Relaxed structures: Y3Ge5

In Y3Ge5, one Y atom in 12 was replaced by Ca or Lu. All runs used one cell of 32 atoms, in which the atoms and the lattice relaxed.

Y3Ge5 (P-62c), relaxed in r2SCAN:
{"group": "P-62c", "cell": {"a": 6.902, "c": 8.334}, "sites": [["Ge", "2b", 0, 0, 0.25], ["Ge", "2c", "1/3", "2/3", 0.25], ["Ge", "6h", 0.0677, 0.6697, 0.75], ["Y", "6g", 0, 0.3326, 0]]}

Y3Ge5 (P-62c), relaxed in PBEsol:
{"group": "P-62c", "cell": {"a": 6.811, "c": 8.281}, "sites": [["Ge", "2b", 0, 0, 0.25], ["Ge", "2c", "1/3", "2/3", 0.25], ["Ge", "6h", 0.0739, 0.6681, 0.75], ["Y", "6g", 0, 0.3307, 0]]}

Y3Ge5 (P-62c), relaxed in r2SCAN+rVV10:
{"group": "P-62c", "cell": {"a": 6.873, "c": 8.311}, "sites": [["Ge", "2b", 0, 0, 0.25], ["Ge", "2c", "1/3", "2/3", 0.25], ["Ge", "6h", 0.0682, 0.6694, 0.75], ["Y", "6g", 0, 0.3323, 0]]}

Ca substituting for Y in Y3Ge5 (P-62c), 1 in 12, relaxed in r2SCAN:
{"group": "C2", "cell": {"a": 11.963, "b": 6.915, "c": 16.708, "beta": 90.07}, "sites": [["Ca", "2a", 0, 0.6678, 0], ["Ge", "4c", 0.0005, 0.9993, 0.625], ["Ge", "4c", 0.0022, 0.9987, 0.8743], ["Ge", "4c", 0.0285, 0.3577, 0.1258], ["Ge", "4c", 0.0333, 0.3632, 0.6245], ["Ge", "4c", 0.1654, 0.7665, 0.6248], ["Ge", "4c", 0.1657, 0.7746, 0.1258], ["Ge", "4c", 0.1665, 0.4996, 0.376], ["Ge", "4c", 0.1683, 0.5027, 0.8727], ["Ge", "4c", 0.1985, 0.8679, 0.3756], ["Ge", "4c", 0.2028, 0.8717, 0.8743], ["Y", "2b", 0, 0.667, 0.5], ["Y", "4c", 0.0003, 0.6664, 0.2513], ["Y", "4c", 0.1652, 0.1658, 0.2512], ["Y", "4c", 0.1654, 0.166, 0], ["Y", "4c", 0.1663, 0.1659, 0.5], ["Y", "4c", 0.1669, 0.1666, 0.7488]]}

Ca substituting for Y in Y3Ge5 (P-62c), 1 in 12, relaxed in PBEsol:
{"group": "C2", "cell": {"a": 11.816, "b": 6.826, "c": 16.585, "beta": 90.08}, "sites": [["Ca", "2a", 0, 0.67, 0], ["Ge", "4c", 0.0007, 0.9993, 0.6247], ["Ge", "4c", 0.0023, 0.9987, 0.874], ["Ge", "4c", 0.0318, 0.3636, 0.1258], ["Ge", "4c", 0.0364, 0.3679, 0.6244], ["Ge", "4c", 0.1661, 0.7594, 0.6249], ["Ge", "4c", 0.1662, 0.7657, 0.1258], ["Ge", "4c", 0.1665, 0.4993, 0.3761], ["Ge", "4c", 0.1686, 0.5028, 0.8725], ["Ge", "4c", 0.2019, 0.8698, 0.3756], ["Ge", "4c", 0.2076, 0.8748, 0.8743], ["Y", "2b", 0, 0.6691, 0.5], ["Y", "4c", 0.0006, 0.6685, 0.2516], ["Y", "4c", 0.164, 0.1651, 0.2514], ["Y", "4c", 0.1642, 0.1653, 0], ["Y", "4c", 0.1654, 0.1649, 0.5], ["Y", "4c", 0.166, 0.1653, 0.7486]]}

Lu substituting for Y in Y3Ge5 (P-62c), 1 in 12, relaxed in r2SCAN:
{"group": "C2", "cell": {"a": 11.943, "b": 6.893, "c": 16.623, "beta": 90.1}, "sites": [["Ge", "4c", 0.0003, 0.0002, 0.6255], ["Ge", "4c", 0.0006, 0, 0.1236], ["Ge", "4c", 0.034, 0.3645, 0.6254], ["Ge", "4c", 0.0347, 0.3685, 0.1234], ["Ge", "4c", 0.1633, 0.763, 0.1232], ["Ge", "4c", 0.1656, 0.7666, 0.6252], ["Ge", "4c", 0.1666, 0.5002, 0.3746], ["Ge", "4c", 0.1666, 0.499, 0.8762], ["Ge", "4c", 0.1969, 0.8668, 0.8755], ["Ge", "4c", 0.1986, 0.8691, 0.3744], ["Lu", "2a", 0, 0.6669, 0], ["Y", "2b", 0, 0.6676, 0.5], ["Y", "4c", 0.0006, 0.6681, 0.7504], ["Y", "4c", 0.166, 0.167, 0.249], ["Y", "4c", 0.1662, 0.1667, 0.5], ["Y", "4c", 0.1666, 0.1663, 0.0001], ["Y", "4c", 0.1666, 0.1667, 0.751]]}

Lu substituting for Y in Y3Ge5 (P-62c), 1 in 12, relaxed in PBEsol:
{"group": "C2", "cell": {"a": 11.789, "b": 6.803, "c": 16.515, "beta": 90.1}, "sites": [["Ge", "4c", 0.0001, 0.9997, 0.1237], ["Ge", "4c", 0.0003, 0.0001, 0.6255], ["Ge", "4c", 0.0371, 0.369, 0.6254], ["Ge", "4c", 0.0372, 0.372, 0.1235], ["Ge", "4c", 0.1644, 0.7576, 0.1233], ["Ge", "4c", 0.1664, 0.7597, 0.6252], ["Ge", "4c", 0.1666, 0.5001, 0.3746], ["Ge", "4c", 0.1667, 0.4995, 0.8762], ["Ge", "4c", 0.2018, 0.8696, 0.8754], ["Ge", "4c", 0.2026, 0.8712, 0.3745], ["Lu", "2a", 0, 0.669, 0], ["Y", "2b", 0, 0.6695, 0.5], ["Y", "4c", 0.0005, 0.6699, 0.7504], ["Y", "4c", 0.1649, 0.1658, 0.2491], ["Y", "4c", 0.1652, 0.1656, 0.5], ["Y", "4c", 0.1655, 0.165, 0], ["Y", "4c", 0.1657, 0.1658, 0.751]]}

Lu substituting for Y in Y3Ge5 (P-62c), 1 in 12, relaxed in r2SCAN+rVV10:
{"group": "C2", "cell": {"a": 11.894, "b": 6.863, "c": 16.576, "beta": 90.09}, "sites": [["Ge", "4c", 0.0003, 0.0002, 0.6255], ["Ge", "4c", 0.0005, 0, 0.1235], ["Ge", "4c", 0.0343, 0.3651, 0.6254], ["Ge", "4c", 0.0349, 0.369, 0.1234], ["Ge", "4c", 0.1635, 0.7625, 0.1232], ["Ge", "4c", 0.1657, 0.766, 0.6252], ["Ge", "4c", 0.1666, 0.4991, 0.8762], ["Ge", "4c", 0.1666, 0.5002, 0.3746], ["Ge", "4c", 0.1975, 0.867, 0.8756], ["Ge", "4c", 0.1991, 0.8692, 0.3744], ["Lu", "2a", 0, 0.6675, 0], ["Y", "2b", 0, 0.668, 0.5], ["Y", "4c", 0.0006, 0.6684, 0.7504], ["Y", "4c", 0.1658, 0.1668, 0.249], ["Y", "4c", 0.166, 0.1665, 0.5], ["Y", "4c", 0.1663, 0.1659, 0.0001], ["Y", "4c", 0.1664, 0.1666, 0.7511]]}
